Relaxed point defects in Ho2ReB6 (Pbam)

Each is one defect in a periodic cell, named by the atoms that it adds and removes. Nearby atoms may have rearranged, and its site needn't be the most stable one. Unless it was free, the lattice is the bulk crystal's, which may come from another functional.

One interstitial H atom (B48HHo16Re8), relaxed in r2SCAN with the lattice free:
73
Lattice="-0.0015 0.0004 7.3209 9.1441 -0.0035 -0.0019 -0.002 11.513 -10.9807" pbc="T T T"
B 5.049 10.727 -9.15
B 6.846 10.565 -9.149
B 0.899 11.182 -9.141
Re 1.257 7.802 -7.321
Re 5.827 9.445 -7.317
Ho 8.621 9.977 -7.315
Ho 2.952 10.512 -7.32
B 5.48 6.069 -5.486
B 0.481 6.517 -5.486
B 2.268 6.682 -5.487
B 5.755 7.881 -5.485
B 8.978 8.178 -5.489
B 2.66 8.44 -5.485
B 7.225 8.79 -5.485
B 4.397 9.059 -5.483
B 1.198 9.357 -5.486
B 6.798 10.531 -5.455
B 5.035 10.724 -5.483
B 0.987 11.154 -5.476
Ho 5.089 4.252 -3.659
Ho 1.603 4.76 -3.658
Ho 7.523 6.73 -3.656
Ho 4.039 7.242 -3.655
Re 1.252 7.811 -3.654
Ho 8.62 10.001 -3.676
Ho 2.949 10.512 -3.655
Re 5.828 9.441 -3.649
B 7.937 2.17 -1.793
B 4.726 2.433 -1.825
B 1.905 2.692 -1.827
B 6.464 3.055 -1.826
B 0.16 3.316 -1.824
B 3.372 3.609 -1.828
B 6.86 4.811 -1.825
B 8.649 4.972 -1.827
B 3.648 5.424 -1.826
B 5.483 6.071 -1.826
B 0.479 6.516 -1.826
B 2.267 6.682 -1.827
B 5.756 7.883 -1.825
B 8.97 8.178 -1.832
B 2.657 8.448 -1.826
B 7.229 8.797 -1.829
B 4.396 9.061 -1.825
B 1.181 9.36 -1.83
Ho 6.158 0.982 -0.003
Ho 0.524 1.481 -0.014
Re 3.3 2.056 0.005
Re 7.872 3.674 0.007
Ho 5.088 4.252 0.004
Ho 1.602 4.759 0.005
Ho 7.524 6.731 0.003
Ho 4.039 7.243 0.004
B 8.227 0.307 1.816
B 4.076 0.766 1.829
B 2.289 0.935 1.83
B 7.945 2.12 1.83
B 4.727 2.433 1.828
B 1.899 2.697 1.827
B 6.471 3.044 1.831
B 0.158 3.309 1.832
B 3.371 3.612 1.833
B 6.863 4.807 1.835
B 8.649 4.971 1.835
B 3.646 5.424 1.834
Ho 6.116 0.989 3.648
Ho 0.537 1.502 3.667
Re 3.302 2.06 3.657
Re 7.87 3.673 3.665
H 8.082 0.355 4.192
B 8.163 0.329 5.455
B 4.078 0.767 5.498
B 2.304 0.929 5.494
